Relaxed crystal structures

Y5Ru2 (C2/c), relaxed in r2SCAN:
{"group": "C2/c", "cell": {"a": 15.845, "b": 6.387, "c": 7.27, "beta": 97.19}, "sites": [["Y", "8f", 0.0935, 0.1096, 0.4115], ["Y", "8f", 0.2156, 0.5758, 0.3153], ["Y", "4e", 0, 0.5765, 0.25], ["Ru", "8f", 0.1113, 0.2837, 0.0765]]}

Y5Ru2 (C2/c), relaxed in PBE:
{"group": "C2/c", "cell": {"a": 15.84, "b": 6.387, "c": 7.296, "beta": 97.27}, "sites": [["Y", "8f", 0.0931, 0.1107, 0.4136], ["Y", "8f", 0.2165, 0.5772, 0.3151], ["Y", "4e", 0, 0.5778, 0.25], ["Ru", "8f", 0.1112, 0.2861, 0.0773]]}

Y5Ga3 (P63/mcm), relaxed in r2SCAN:
{"group": "P6_3/mcm", "cell": {"a": 8.621, "c": 6.594}, "sites": [["Y", "4d", "1/3", "2/3", 0], ["Y", "6g", 0.2545, 0, 0.25], ["Ga", "6g", 0.607, 0, 0.25]]}

Y3Ru (Pnma), relaxed in r2SCAN:
{"group": "Pnma", "cell": {"a": 7.317, "b": 9.212, "c": 6.375}, "sites": [["Y", "4c", 0.0461, 0.25, 0.8672], ["Y", "8d", 0.1748, 0.0657, 0.3294], ["Ru", "4c", 0.8861, 0.25, 0.4667]]}

YRuGa (Pnma), relaxed in r2SCAN:
{"group": "Pnma", "cell": {"a": 7.171, "b": 4.477, "c": 7.083}, "sites": [["Y", "4c", 0.0192, 0.25, 0.6962], ["Ru", "4c", 0.3403, 0.25, 0.4358], ["Ga", "4c", 0.1953, 0.25, 0.1041]]}

Y2Ru (Pnma), relaxed in r2SCAN:
{"group": "Pnma", "cell": {"a": 7.568, "b": 4.277, "c": 8.925}, "sites": [["Y", "4c", 0.8491, 0.25, 0.0673], ["Y", "4c", 0.984, 0.25, 0.6662], ["Ru", "4c", 0.2461, 0.25, 0.1142]]}

Y5RuGa (C2), relaxed in r2SCAN:
{"group": "C2", "cell": {"a": 16.141, "b": 6.536, "c": 7.31, "beta": 96.47}, "sites": [["Y", "4c", 0.0962, 0.1096, 0.1559], ["Y", "4c", 0.911, 0.8771, 0.3147], ["Y", "4c", 0.2188, 0.554, 0.0568], ["Y", "4c", 0.7815, 0.4082, 0.435], ["Y", "2a", 0, 0.5459, 0], ["Y", "2b", 0, 0.3812, 0.5], ["Ru", "4c", 0.1167, 0.2717, 0.8247], ["Ga", "4c", 0.8956, 0.6954, 0.6764]]}

Y6RuGa (P21/m), relaxed in r2SCAN:
{"group": "P2_1/m", "cell": {"a": 7.435, "b": 9.313, "c": 6.486, "beta": 89.81}, "sites": [["Y", "2e", 0.023, 0.25, 0.8648], ["Y", "2e", 0.5532, 0.25, 0.6175], ["Y", "4f", 0.1714, 0.0657, 0.3378], ["Y", "4f", 0.6847, 0.0589, 0.1743], ["Ru", "2e", 0.8839, 0.25, 0.4529], ["Ga", "2e", 0.389, 0.25, 0.0448]]}

Y5RuGa (P-1), relaxed in r2SCAN:
{"group": "P-1", "cell": {"a": 8.538, "b": 6.413, "c": 7.565, "alpha": 90.26, "beta": 97.01, "gamma": 111.04}, "sites": [["Y", "2i", 0.1872, 0.228, 0.4072], ["Y", "2i", 0.8077, 0.0087, 0.0737], ["Y", "2i", 0.4346, 0.7902, 0.3056], ["Y", "2i", 0.564, 0.3631, 0.1821], ["Y", "2i", 0.9955, 0.5839, 0.2266], ["Ru", "2i", 0.2256, 0.4089, 0.0799], ["Ga", "2i", 0.7952, 0.193, 0.4303]]}

Y4RuGa (P21/m), relaxed in r2SCAN:
{"group": "P2_1/m", "cell": {"a": 6.899, "b": 4.889, "c": 8.928, "beta": 88.59}, "sites": [["Y", "2e", 0.8497, 0.25, 0.0733], ["Y", "2e", 0.3294, 0.25, 0.4081], ["Y", "2e", 0.9827, 0.25, 0.6974], ["Y", "2e", 0.483, 0.25, 0.8332], ["Ru", "2e", 0.2616, 0.25, 0.0937], ["Ga", "2e", 0.7696, 0.25, 0.4062]]}
